Relaxed structures from a DFT study of the reaction SiH2Cl* → SiH2* + Cl* (decomposition of an adsorbed fragment; the group's Cl moves to a surface Si atom that is three or more bonds from its site, and its Si atom bonds to a surface Si atom that is bonded to its site) at two neighbouring rebonded atoms at a step's foot (Si-SiH2Cl and Si-Cl) on otherwise clean Si(001)-2×1 with rebonded SB steps

They can include metastable forms and reference structures, such as a clean host or a free molecule. Learned potentials proposed many of the starting structures, and made any amorphous part.

A slab (Cl2H66Si205), relaxed in r2SCAN+rVV10 with the first 128 atoms held:
273
Lattice="15.3748 0 0 0 30.7495 0 0 0 25" pbc="T T F"
H 1.922 0.789 6
H 5.766 0.789 6
H 9.609 0.789 6
H 13.453 0.789 6
H 1.922 3.055 6
H 5.766 3.055 6
H 9.609 3.055 6
H 13.453 3.055 6
H 1.922 4.633 6
H 5.766 4.633 6
H 9.609 4.633 6
H 13.453 4.633 6
H 1.922 6.899 6
H 5.766 6.899 6
H 9.609 6.899 6
H 13.453 6.899 6
H 1.922 8.476 6
H 5.766 8.476 6
H 9.609 8.476 6
H 13.453 8.476 6
H 1.922 10.742 6
H 5.766 10.742 6
H 9.609 10.742 6
H 13.453 10.742 6
H 1.922 12.32 6
H 5.766 12.32 6
H 9.609 12.32 6
H 13.453 12.32 6
H 1.922 14.586 6
H 5.766 14.586 6
H 9.609 14.586 6
H 13.453 14.586 6
H 1.922 16.164 6
H 5.766 16.164 6
H 9.609 16.164 6
H 13.453 16.164 6
H 1.922 18.43 6
H 5.766 18.43 6
H 9.609 18.43 6
H 13.453 18.43 6
H 1.922 20.007 6
H 5.766 20.007 6
H 9.609 20.007 6
H 13.453 20.007 6
H 1.922 22.273 6
H 5.766 22.273 6
H 9.609 22.273 6
H 13.453 22.273 6
H 1.922 23.851 6
H 5.766 23.851 6
H 9.609 23.851 6
H 13.453 23.851 6
H 1.922 26.117 6
H 5.766 26.117 6
H 9.609 26.117 6
H 13.453 26.117 6
H 1.922 27.695 6
H 5.766 27.695 6
H 9.609 27.695 6
H 13.453 27.695 6
H 1.922 29.961 6
H 5.766 29.961 6
H 9.609 29.961 6
H 13.453 29.961 6
Si 1.922 1.922 6.968
Si 5.766 1.922 6.968
Si 9.609 1.922 6.968
Si 13.453 1.922 6.968
Si 1.922 5.766 6.968
Si 5.766 5.766 6.968
Si 9.609 5.766 6.968
Si 13.453 5.766 6.968
Si 1.922 9.609 6.968
Si 5.766 9.609 6.968
Si 9.609 9.609 6.968
Si 13.453 9.609 6.968
Si 1.922 13.453 6.968
Si 5.766 13.453 6.968
Si 9.609 13.453 6.968
Si 13.453 13.453 6.968
Si 1.922 17.297 6.968
Si 5.766 17.297 6.968
Si 9.609 17.297 6.968
Si 13.453 17.297 6.968
Si 1.922 21.14 6.968
Si 5.766 21.14 6.968
Si 9.609 21.14 6.968
Si 13.453 21.14 6.968
Si 1.922 24.984 6.968
Si 5.766 24.984 6.968
Si 9.609 24.984 6.968
Si 13.453 24.984 6.968
Si 1.922 28.828 6.968
Si 5.766 28.828 6.968
Si 9.609 28.828 6.968
Si 13.453 28.828 6.968
Si 0 1.922 8.327
Si 3.844 1.922 8.327
Si 7.687 1.922 8.327
Si 11.531 1.922 8.327
Si 0 5.766 8.327
Si 3.844 5.766 8.327
Si 7.687 5.766 8.327
Si 11.531 5.766 8.327
Si 0 9.609 8.327
Si 3.844 9.609 8.327
Si 7.687 9.609 8.327
Si 11.531 9.609 8.327
Si 0 13.453 8.327
Si 3.844 13.453 8.327
Si 7.687 13.453 8.327
Si 11.531 13.453 8.327
Si 0 17.297 8.327
Si 3.844 17.297 8.327
Si 7.687 17.297 8.327
Si 11.531 17.297 8.327
Si 0 21.14 8.327
Si 3.844 21.14 8.327
Si 7.687 21.14 8.327
Si 11.531 21.14 8.327
Si 0 24.984 8.327
Si 3.844 24.984 8.327
Si 7.687 24.984 8.327
Si 11.531 24.984 8.327
Si 0 28.828 8.327
Si 3.844 28.828 8.327
Si 7.687 28.828 8.327
Si 11.531 28.828 8.327
Si -0.001 3.833 9.616
Si 7.687 3.834 9.616
Si 3.843 3.853 9.615
Si 11.529 3.854 9.616
Si 3.851 11.522 9.617
Si 7.659 11.522 9.607
Si 11.54 11.526 9.612
Si 15.353 11.523 9.619
Si 0.014 26.907 9.618
Si 3.893 26.922 9.619
Si 7.702 26.907 9.618
Si 11.581 26.922 9.619
Si 3.864 15.376 9.676
Si 7.672 15.376 9.678
Si 11.557 15.377 9.673
Si 15.356 15.377 9.677
Si 3.874 19.219 9.715
Si 7.66 19.218 9.712
Si 11.561 19.219 9.717
Si 15.344 19.216 9.714
Si 3.85 23.061 9.673
Si 7.648 23.063 9.669
Si 11.536 23.06 9.675
Si 15.334 23.063 9.668
Si 0 7.704 9.798
Si 3.842 7.713 9.786
Si 7.689 7.703 9.796
Si 11.532 7.711 9.785
Si 3.841 30.735 9.792
Si 7.686 30.723 9.783
Si 11.529 30.735 9.792
Si 15.373 30.723 9.784
Si 1.921 3.839 10.939
Si 5.765 3.841 10.939
Si 9.608 3.839 10.941
Si 13.451 3.843 10.941
Si 1.915 11.476 10.886
Si 9.595 11.468 10.858
Si 1.957 26.933 10.886
Si 9.645 26.937 10.887
Si 5.757 11.559 10.951
Si 13.444 11.567 10.955
Si 1.923 15.354 10.973
Si 9.619 15.352 10.971
Si 1.921 19.21 11.015
Si 9.608 19.214 11.016
Si 1.899 23.071 10.956
Si 9.585 23.072 10.961
Si 5.805 26.865 10.971
Si 13.493 26.864 10.973
Si 5.768 15.412 11.082
Si 13.455 15.414 11.085
Si 5.746 23.025 11.079
Si 13.434 23.025 11.079
Si 1.928 7.73 11.238
Si 5.76 7.745 11.231
Si 9.618 7.723 11.233
Si 13.447 7.748 11.235
Si 5.771 19.224 11.181
Si 13.455 19.22 11.189
Si 1.913 30.695 11.227
Si 5.768 30.685 11.226
Si 9.6 30.697 11.227
Si 13.456 30.684 11.226
Si 1.918 13.372 12.192
Si 9.617 13.359 12.175
Si 1.931 25.038 12.206
Si 9.616 25.041 12.205
Si 5.769 13.441 12.345
Si 1.92 17.257 12.326
Si 9.616 17.259 12.324
Si 1.905 21.169 12.304
Si 9.592 21.168 12.312
Si 13.433 13.448 12.353
Si 5.742 24.982 12.357
Si 13.428 24.981 12.359
Si 1.813 2.003 12.457
Si 5.868 1.999 12.454
Si 9.5 2.004 12.458
Si 13.553 1.999 12.453
Si 2.029 5.67 12.461
Si 5.661 5.679 12.458
Si 9.717 5.669 12.464
Si 13.346 5.682 12.461
Si 1.926 9.796 12.538
Si 5.766 9.827 12.526
Si 9.623 9.804 12.498
Si 13.456 9.834 12.527
Si 2.004 28.635 12.539
Si 9.691 28.639 12.538
Si 5.761 17.266 12.561
Si 13.44 17.26 12.573
Si 5.777 21.182 12.563
Si 13.465 21.184 12.564
Si 5.663 28.625 12.554
Si 13.351 28.623 12.556
Si 3.842 2.895 13.193
Si 11.529 2.896 13.193
Si 7.686 4.776 13.193
Si 15.372 4.779 13.192
Si 7.685 27.732 13.345
Si 15.372 27.728 13.346
Si 7.734 13.015 13.568
Si 0.038 13.058 13.571
Si 3.795 13.061 13.572
Si 11.463 13.09 13.595
Si 0.044 25.276 13.574
Si 7.73 25.282 13.573
Si 3.807 25.478 13.613
Si 11.492 25.482 13.615
Si 7.715 10.536 13.718
Si 0.009 10.583 13.698
Si 3.839 10.589 13.696
Si 11.523 10.59 13.708
Si 11.418 17.109 13.846
Si 0.093 17.162 13.822
Si 3.739 17.167 13.83
Si 7.784 17.188 13.816
Si 3.737 21.27 13.789
Si 11.428 21.277 13.794
Si 0.114 21.373 13.829
Si 7.795 21.39 13.834
Si 7.682 2.546 13.908
Si 15.369 2.55 13.902
Si 3.846 5.123 13.908
Si 11.533 5.123 13.911
Si 3.817 27.98 13.987
Si 11.503 27.981 13.984
Si 2.899 23.459 14.423
Si 10.573 23.466 14.421
Si 8.623 15.022 14.491
Si 0.788 15.028 14.703
Si 3.078 15.031 14.736
Si 0.792 19.26 14.722
Si 8.493 19.28 14.704
Si 3.059 19.23 14.827
Si 10.75 19.212 14.775
Si 10.853 15.016 14.942
Si 0.671 23.426 15.041
Si 8.344 23.439 15.052
Cl 11.505 9.832 15.645
Si 7.621 9.915 15.976
H 8.337 8.647 16.253
H 6.203 9.781 16.392
Cl 8.457 11.409 17.127

A slab (Cl2H66Si205), relaxed in r2SCAN+rVV10 with the first 128 atoms held:
273
Lattice="15.3748 0 0 0 30.7495 0 0 0 25" pbc="T T F"
H 1.922 0.789 6
H 5.766 0.789 6
H 9.609 0.789 6
H 13.453 0.789 6
H 1.922 3.055 6
H 5.766 3.055 6
H 9.609 3.055 6
H 13.453 3.055 6
H 1.922 4.633 6
H 5.766 4.633 6
H 9.609 4.633 6
H 13.453 4.633 6
H 1.922 6.899 6
H 5.766 6.899 6
H 9.609 6.899 6
H 13.453 6.899 6
H 1.922 8.476 6
H 5.766 8.476 6
H 9.609 8.476 6
H 13.453 8.476 6
H 1.922 10.742 6
H 5.766 10.742 6
H 9.609 10.742 6
H 13.453 10.742 6
H 1.922 12.32 6
H 5.766 12.32 6
H 9.609 12.32 6
H 13.453 12.32 6
H 1.922 14.586 6
H 5.766 14.586 6
H 9.609 14.586 6
H 13.453 14.586 6
H 1.922 16.164 6
H 5.766 16.164 6
H 9.609 16.164 6
H 13.453 16.164 6
H 1.922 18.43 6
H 5.766 18.43 6
H 9.609 18.43 6
H 13.453 18.43 6
H 1.922 20.007 6
H 5.766 20.007 6
H 9.609 20.007 6
H 13.453 20.007 6
H 1.922 22.273 6
H 5.766 22.273 6
H 9.609 22.273 6
H 13.453 22.273 6
H 1.922 23.851 6
H 5.766 23.851 6
H 9.609 23.851 6
H 13.453 23.851 6
H 1.922 26.117 6
H 5.766 26.117 6
H 9.609 26.117 6
H 13.453 26.117 6
H 1.922 27.695 6
H 5.766 27.695 6
H 9.609 27.695 6
H 13.453 27.695 6
H 1.922 29.961 6
H 5.766 29.961 6
H 9.609 29.961 6
H 13.453 29.961 6
Si 1.922 1.922 6.968
Si 5.766 1.922 6.968
Si 9.609 1.922 6.968
Si 13.453 1.922 6.968
Si 1.922 5.766 6.968
Si 5.766 5.766 6.968
Si 9.609 5.766 6.968
Si 13.453 5.766 6.968
Si 1.922 9.609 6.968
Si 5.766 9.609 6.968
Si 9.609 9.609 6.968
Si 13.453 9.609 6.968
Si 1.922 13.453 6.968
Si 5.766 13.453 6.968
Si 9.609 13.453 6.968
Si 13.453 13.453 6.968
Si 1.922 17.297 6.968
Si 5.766 17.297 6.968
Si 9.609 17.297 6.968
Si 13.453 17.297 6.968
Si 1.922 21.14 6.968
Si 5.766 21.14 6.968
Si 9.609 21.14 6.968
Si 13.453 21.14 6.968
Si 1.922 24.984 6.968
Si 5.766 24.984 6.968
Si 9.609 24.984 6.968
Si 13.453 24.984 6.968
Si 1.922 28.828 6.968
Si 5.766 28.828 6.968
Si 9.609 28.828 6.968
Si 13.453 28.828 6.968
Si 0 1.922 8.327
Si 3.844 1.922 8.327
Si 7.687 1.922 8.327
Si 11.531 1.922 8.327
Si 0 5.766 8.327
Si 3.844 5.766 8.327
Si 7.687 5.766 8.327
Si 11.531 5.766 8.327
Si 0 9.609 8.327
Si 3.844 9.609 8.327
Si 7.687 9.609 8.327
Si 11.531 9.609 8.327
Si 0 13.453 8.327
Si 3.844 13.453 8.327
Si 7.687 13.453 8.327
Si 11.531 13.453 8.327
Si 0 17.297 8.327
Si 3.844 17.297 8.327
Si 7.687 17.297 8.327
Si 11.531 17.297 8.327
Si 0 21.14 8.327
Si 3.844 21.14 8.327
Si 7.687 21.14 8.327
Si 11.531 21.14 8.327
Si 0 24.984 8.327
Si 3.844 24.984 8.327
Si 7.687 24.984 8.327
Si 11.531 24.984 8.327
Si 0 28.828 8.327
Si 3.844 28.828 8.327
Si 7.687 28.828 8.327
Si 11.531 28.828 8.327
Si 3.847 3.834 9.615
Si 11.53 3.834 9.617
Si 0.001 3.853 9.616
Si 7.688 3.854 9.615
Si 0.019 11.53 9.625
Si 3.873 11.515 9.623
Si 7.681 11.527 9.614
Si 11.555 11.522 9.599
Si 3.83 26.907 9.618
Si 7.637 26.922 9.619
Si 11.512 26.906 9.618
Si 15.324 26.922 9.617
Si 3.858 15.375 9.68
Si 7.659 15.373 9.675
Si 11.54 15.376 9.675
Si 15.343 15.374 9.673
Si 3.873 19.217 9.712
Si 7.655 19.221 9.714
Si 11.558 19.217 9.713
Si 15.34 19.22 9.715
Si -0.001 23.061 9.676
Si 3.887 23.064 9.669
Si 7.687 23.06 9.676
Si 11.576 23.064 9.667
Si 0.01 7.711 9.78
Si 3.85 7.703 9.799
Si 7.681 7.71 9.782
Si 11.524 7.702 9.793
Si 0.002 30.737 9.792
Si 3.846 30.723 9.783
Si 7.69 30.736 9.792
Si 11.532 30.724 9.784
Si 1.925 3.84 10.936
Si 5.768 3.847 10.942
Si 9.608 3.84 10.941
Si 13.453 3.841 10.939
Si 1.947 11.498 10.929
Si 9.631 11.462 10.862
Si 13.467 11.582 10.93
Si 1.886 26.94 10.883
Si 9.57 26.936 10.891
Si 5.779 11.553 10.953
Si 9.597 15.345 10.973
Si 1.906 15.36 10.969
Si 1.919 19.221 11.009
Si 9.606 19.215 11.014
Si 1.951 23.077 10.963
Si 9.641 23.076 10.96
Si 5.726 26.867 10.974
Si 13.411 26.866 10.969
Si 5.758 15.4 11.088
Si 13.438 15.417 11.081
Si 5.79 23.028 11.08
Si 13.476 23.028 11.078
Si 1.92 7.733 11.236
Si 9.594 7.72 11.228
Si 13.464 7.728 11.209
Si 5.775 7.766 11.24
Si 5.761 19.222 11.186
Si 13.446 19.223 11.187
Si 1.931 30.701 11.226
Si 5.763 30.686 11.227
Si 9.617 30.698 11.229
Si 13.45 30.687 11.227
Si 1.94 13.406 12.237
Si 9.605 13.355 12.182
Si 1.912 25.046 12.204
Si 9.604 25.04 12.21
Si 13.427 13.448 12.347
Si 1.914 17.272 12.313
Si 9.6 17.258 12.323
Si 1.94 21.168 12.315
Si 9.629 21.169 12.309
Si 5.761 13.429 12.351
Si 5.791 24.984 12.362
Si 13.474 24.985 12.357
Si 2.033 2.008 12.458
Si 5.666 2.002 12.453
Si 9.717 2.006 12.459
Si 13.351 2.001 12.457
Si 1.821 5.672 12.456
Si 5.876 5.692 12.457
Si 9.497 5.67 12.463
Si 13.558 5.678 12.458
Si 5.727 9.846 12.538
Si 9.581 9.795 12.495
Si 13.454 9.813 12.478
Si 1.837 28.642 12.534
Si 9.523 28.639 12.541
Si 2.03 9.775 12.585
Si 5.784 17.257 12.558
Si 13.464 17.262 12.566
Si 5.758 21.187 12.564
Si 13.438 21.187 12.562
Si 5.87 28.626 12.556
Si 13.554 28.624 12.55
Si 0.003 2.899 13.191
Si 7.689 2.902 13.195
Si 3.853 4.785 13.19
Si 11.529 4.784 13.192
Si 3.844 27.734 13.339
Si 11.532 27.732 13.342
Si 0.05 10.713 13.406
Si 3.831 12.929 13.627
Si 11.479 13.002 13.597
Si 7.74 13.077 13.577
Si 0.033 13.152 13.578
Si 3.799 25.288 13.572
Si 11.489 25.289 13.578
Si 0.036 25.484 13.612
Si 7.725 25.486 13.621
Si 11.513 10.515 13.678
Si 7.684 10.581 13.725
Si 0.113 17.098 13.834
Si 3.754 17.148 13.791
Si 7.798 17.134 13.849
Si 11.435 17.179 13.812
Si 0.101 21.266 13.791
Si 7.798 21.263 13.791
Si 3.742 21.395 13.84
Si 11.426 21.426 13.842
Si 3.852 2.555 13.902
Si 11.535 2.555 13.904
Si 0.003 5.127 13.902
Si 7.683 5.13 13.916
Si 3.871 10.434 13.959
Si 0.026 27.983 13.98
Si 7.715 27.985 13.993
Si 2.916 14.95 14.405
Si 0.938 23.463 14.421
Si 8.642 23.47 14.419
Si 10.566 15.019 14.459
Si 10.639 19.3 14.547
Si 3.01 19.259 14.599
Si 0.783 19.198 14.752
Si 8.342 15.018 14.91
Si 8.42 19.222 14.862
Si 0.677 15.02 14.991
Si 3.167 23.443 15.034
Si 10.872 23.46 15.078
Cl 11.571 9.74 15.605
Si 7.687 9.883 15.963
H 8.422 8.611 16.161
H 6.299 9.733 16.463
Cl 8.591 11.347 17.108

A slab (Cl2H66Si205), relaxed in r2SCAN+rVV10 with the first 128 atoms held:
273
Lattice="15.3748 0 0 0 30.7495 0 0 0 25" pbc="T T F"
H 1.922 0.789 6
H 5.766 0.789 6
H 9.609 0.789 6
H 13.453 0.789 6
H 1.922 3.055 6
H 5.766 3.055 6
H 9.609 3.055 6
H 13.453 3.055 6
H 1.922 4.633 6
H 5.766 4.633 6
H 9.609 4.633 6
H 13.453 4.633 6
H 1.922 6.899 6
H 5.766 6.899 6
H 9.609 6.899 6
H 13.453 6.899 6
H 1.922 8.476 6
H 5.766 8.476 6
H 9.609 8.476 6
H 13.453 8.476 6
H 1.922 10.742 6
H 5.766 10.742 6
H 9.609 10.742 6
H 13.453 10.742 6
H 1.922 12.32 6
H 5.766 12.32 6
H 9.609 12.32 6
H 13.453 12.32 6
H 1.922 14.586 6
H 5.766 14.586 6
H 9.609 14.586 6
H 13.453 14.586 6
H 1.922 16.164 6
H 5.766 16.164 6
H 9.609 16.164 6
H 13.453 16.164 6
H 1.922 18.43 6
H 5.766 18.43 6
H 9.609 18.43 6
H 13.453 18.43 6
H 1.922 20.007 6
H 5.766 20.007 6
H 9.609 20.007 6
H 13.453 20.007 6
H 1.922 22.273 6
H 5.766 22.273 6
H 9.609 22.273 6
H 13.453 22.273 6
H 1.922 23.851 6
H 5.766 23.851 6
H 9.609 23.851 6
H 13.453 23.851 6
H 1.922 26.117 6
H 5.766 26.117 6
H 9.609 26.117 6
H 13.453 26.117 6
H 1.922 27.695 6
H 5.766 27.695 6
H 9.609 27.695 6
H 13.453 27.695 6
H 1.922 29.961 6
H 5.766 29.961 6
H 9.609 29.961 6
H 13.453 29.961 6
Si 1.922 1.922 6.968
Si 5.766 1.922 6.968
Si 9.609 1.922 6.968
Si 13.453 1.922 6.968
Si 1.922 5.766 6.968
Si 5.766 5.766 6.968
Si 9.609 5.766 6.968
Si 13.453 5.766 6.968
Si 1.922 9.609 6.968
Si 5.766 9.609 6.968
Si 9.609 9.609 6.968
Si 13.453 9.609 6.968
Si 1.922 13.453 6.968
Si 5.766 13.453 6.968
Si 9.609 13.453 6.968
Si 13.453 13.453 6.968
Si 1.922 17.297 6.968
Si 5.766 17.297 6.968
Si 9.609 17.297 6.968
Si 13.453 17.297 6.968
Si 1.922 21.14 6.968
Si 5.766 21.14 6.968
Si 9.609 21.14 6.968
Si 13.453 21.14 6.968
Si 1.922 24.984 6.968
Si 5.766 24.984 6.968
Si 9.609 24.984 6.968
Si 13.453 24.984 6.968
Si 1.922 28.828 6.968
Si 5.766 28.828 6.968
Si 9.609 28.828 6.968
Si 13.453 28.828 6.968
Si 0 1.922 8.327
Si 3.844 1.922 8.327
Si 7.687 1.922 8.327
Si 11.531 1.922 8.327
Si 0 5.766 8.327
Si 3.844 5.766 8.327
Si 7.687 5.766 8.327
Si 11.531 5.766 8.327
Si 0 9.609 8.327
Si 3.844 9.609 8.327
Si 7.687 9.609 8.327
Si 11.531 9.609 8.327
Si 0 13.453 8.327
Si 3.844 13.453 8.327
Si 7.687 13.453 8.327
Si 11.531 13.453 8.327
Si 0 17.297 8.327
Si 3.844 17.297 8.327
Si 7.687 17.297 8.327
Si 11.531 17.297 8.327
Si 0 21.14 8.327
Si 3.844 21.14 8.327
Si 7.687 21.14 8.327
Si 11.531 21.14 8.327
Si 0 24.984 8.327
Si 3.844 24.984 8.327
Si 7.687 24.984 8.327
Si 11.531 24.984 8.327
Si 0 28.828 8.327
Si 3.844 28.828 8.327
Si 7.687 28.828 8.327
Si 11.531 28.828 8.327
Si 3.848 3.838 9.629
Si 7.689 3.846 9.613
Si 11.528 3.838 9.629
Si 0.001 3.855 9.616
Si 3.857 11.523 9.618
Si 7.668 11.525 9.61
Si 11.549 11.525 9.61
Si 15.36 11.522 9.618
Si 3.83 26.906 9.618
Si 7.639 26.922 9.619
Si 11.517 26.906 9.618
Si 15.326 26.922 9.618
Si 3.866 15.376 9.677
Si 7.67 15.376 9.675
Si 11.553 15.378 9.675
Si 15.357 15.376 9.676
Si 3.872 19.217 9.712
Si 7.657 19.219 9.716
Si 11.559 19.217 9.712
Si 15.343 19.218 9.716
Si 3.884 23.062 9.668
Si 7.681 23.06 9.673
Si 11.572 23.062 9.668
Si 15.368 23.06 9.673
Si 0.001 7.712 9.788
Si 3.836 7.707 9.79
Si 7.687 7.71 9.779
Si 11.538 7.707 9.789
Si 0.003 30.733 9.791
Si 3.845 30.721 9.783
Si 7.69 30.732 9.793
Si 11.533 30.721 9.784
Si 1.919 3.841 10.945
Si 5.78 3.806 10.942
Si 9.596 3.805 10.943
Si 13.457 3.843 10.946
Si 1.921 11.476 10.886
Si 9.609 11.475 10.859
Si 1.887 26.931 10.886
Si 9.574 26.927 10.887
Si 5.763 11.565 10.951
Si 13.452 11.564 10.954
Si 1.924 15.354 10.973
Si 9.612 15.357 10.971
Si 1.922 19.209 11.014
Si 9.61 19.207 11.016
Si 1.945 23.068 10.957
Si 9.632 23.067 10.956
Si 5.727 26.859 10.972
Si 13.414 26.86 10.971
Si 5.771 15.412 11.086
Si 13.456 15.415 11.083
Si 5.785 23.021 11.079
Si 13.473 23.022 11.079
Si 1.916 7.73 11.242
Si 9.61 7.745 11.215
Si 13.46 7.745 11.238
Si 5.764 7.767 11.215
Si 5.76 19.221 11.183
Si 13.447 19.222 11.185
Si 1.929 30.689 11.226
Si 5.76 30.678 11.224
Si 9.621 30.689 11.226
Si 13.452 30.677 11.225
Si 1.924 13.372 12.192
Si 9.617 13.365 12.174
Si 1.915 25.035 12.205
Si 9.601 25.032 12.207
Si 13.447 13.448 12.348
Si 1.925 17.257 12.325
Si 9.612 17.256 12.33
Si 1.941 21.167 12.304
Si 9.629 21.165 12.304
Si 5.704 1.989 12.446
Si 9.677 1.995 12.45
Si 5.795 5.69 12.409
Si 9.58 5.679 12.414
Si 5.774 13.443 12.351
Si 5.79 24.976 12.358
Si 13.478 24.978 12.358
Si 2.014 1.997 12.454
Si 13.365 1.992 12.452
Si 1.802 5.672 12.473
Si 13.572 5.681 12.473
Si 1.923 9.798 12.54
Si 5.772 9.837 12.524
Si 9.603 9.813 12.499
Si 13.465 9.832 12.529
Si 1.84 28.631 12.541
Si 9.528 28.631 12.538
Si 5.77 17.265 12.566
Si 13.456 17.265 12.568
Si 5.756 21.179 12.564
Si 13.443 21.18 12.564
Si 5.869 28.618 12.552
Si 13.556 28.616 12.556
Si 0.001 2.901 13.198
Si 3.81 4.738 13.185
Si 11.569 4.739 13.188
Si 3.849 27.725 13.347
Si 11.534 27.723 13.347
Si 7.688 2.575 13.547
Si 7.684 4.957 13.621
Si 0.047 13.064 13.572
Si 3.8 13.055 13.574
Si 7.752 13.056 13.569
Si 11.476 13.064 13.574
Si 3.801 25.272 13.574
Si 11.488 25.271 13.574
Si 0.039 25.474 13.614
Si 7.725 25.475 13.615
Si 7.704 10.539 13.748
Si 0.013 10.592 13.702
Si 3.841 10.578 13.702
Si 11.518 10.57 13.697
Si 0.106 17.167 13.83
Si 3.748 17.16 13.824
Si 7.791 17.176 13.834
Si 11.435 17.156 13.83
Si 0.109 21.27 13.791
Si 7.797 21.274 13.79
Si 3.733 21.371 13.828
Si 11.42 21.371 13.828
Si 3.855 2.522 13.859
Si 11.528 2.522 13.861
Si -0.001 5.129 13.93
Si 0.028 27.975 13.988
Si 7.715 27.976 13.983
Si 0.955 23.457 14.422
Si 8.641 23.46 14.422
Si 0.772 15.032 14.733
Si 3.066 15.026 14.725
Si 8.482 15.037 14.696
Si 3.058 19.258 14.729
Si 10.75 19.258 14.734
Si 10.771 15.031 14.772
Si 0.789 19.229 14.826
Si 8.479 19.236 14.831
Si 3.182 23.423 15.046
Si 10.869 23.423 15.049
Cl 7.682 5.704 15.564
Cl 11.492 9.85 15.651
Si 7.533 9.6 15.845
H 6.138 9.63 16.363
H 8.484 10.06 16.888
